Relaxed structures: I4/mmm Sr2TiO4(001) on I4/mmm K2HgO2(001)

1 cell of Sr2TiO4(001) on 1 of K2HgO2(001), with [100] along [010]; the film is strained by −0.7% and −0.7% in the plane and +0.6% along its normal. The learned potential PET-MAD placed the film on the substrate, for up to three pairs of terminations. DFT then relaxed up to 6 Å on each side of the interface, with the rest of the substrate held and the rest of the film rigid, and the same atoms of each slab alone.

The interface (3 Hg, 6 K, 18 O, 6 Sr and 3 Ti atoms), relaxed in r2SCAN+rVV10:
36
Lattice="3.856 0 0 0 3.856 0 0 0 51.2" pbc="T T F"
K 1.935 1.931 6.875
O 0.008 0.003 7.296
Hg 0.004 0.003 9.271
O 3.851 3.855 11.242
K 1.928 1.928 11.627
K 0 0 13.866
O 1.928 1.928 14.257
Hg 1.928 1.928 16.244
O 1.928 1.928 18.23
K 0 0 18.621
K 1.928 1.928 20.86
O 0 0 21.251
Hg 3.853 0.006 23.219
O 3.851 0.011 25.186
K 1.923 1.938 25.321
O 1.923 1.94 27.782
Sr 3.85 0.012 27.887
O 1.923 0.013 29.74
Ti 1.921 1.94 29.746
O 3.851 1.941 29.74
Sr 3.85 0.013 31.588
O 1.923 1.941 31.744
O 3.85 0.013 34.058
Sr 1.922 1.941 34.211
O 1.922 0.012 36.057
Ti 3.85 0.013 36.057
O 3.85 1.941 36.057
Sr 1.922 1.941 37.903
O 3.85 0.013 38.056
O 1.918 1.941 40.382
Sr 3.85 0.015 40.531
O 1.919 0.013 42.387
Ti 1.921 1.944 42.401
O 3.847 1.941 42.388
Sr 3.853 0.018 44.191
O 1.917 1.94 44.349

The strained slab of I4/mmm Sr2TiO4(001) alone (12 O, 6 Sr and 3 Ti atoms), relaxed in r2SCAN+rVV10:
21
Lattice="3.856 0 0 0 3.856 0 0 0 30.24" pbc="T T F"
O 1.921 1.942 6.834
Sr 3.848 0.019 6.996
O 1.92 0.015 8.796
Ti 1.921 1.946 8.786
O 3.848 1.943 8.796
Sr 3.849 0.015 10.657
O 1.921 1.943 10.802
O 3.85 0.014 13.12
Sr 1.921 1.942 13.273
O 1.922 0.014 15.12
Ti 3.85 0.014 15.12
O 3.849 1.942 15.119
Sr 1.921 1.942 16.966
O 3.85 0.014 17.119
O 1.917 1.942 19.444
Sr 3.85 0.017 19.594
O 1.918 0.015 21.45
Ti 1.92 1.945 21.463
O 3.846 1.943 21.451
Sr 3.852 0.02 23.254
O 1.916 1.941 23.412
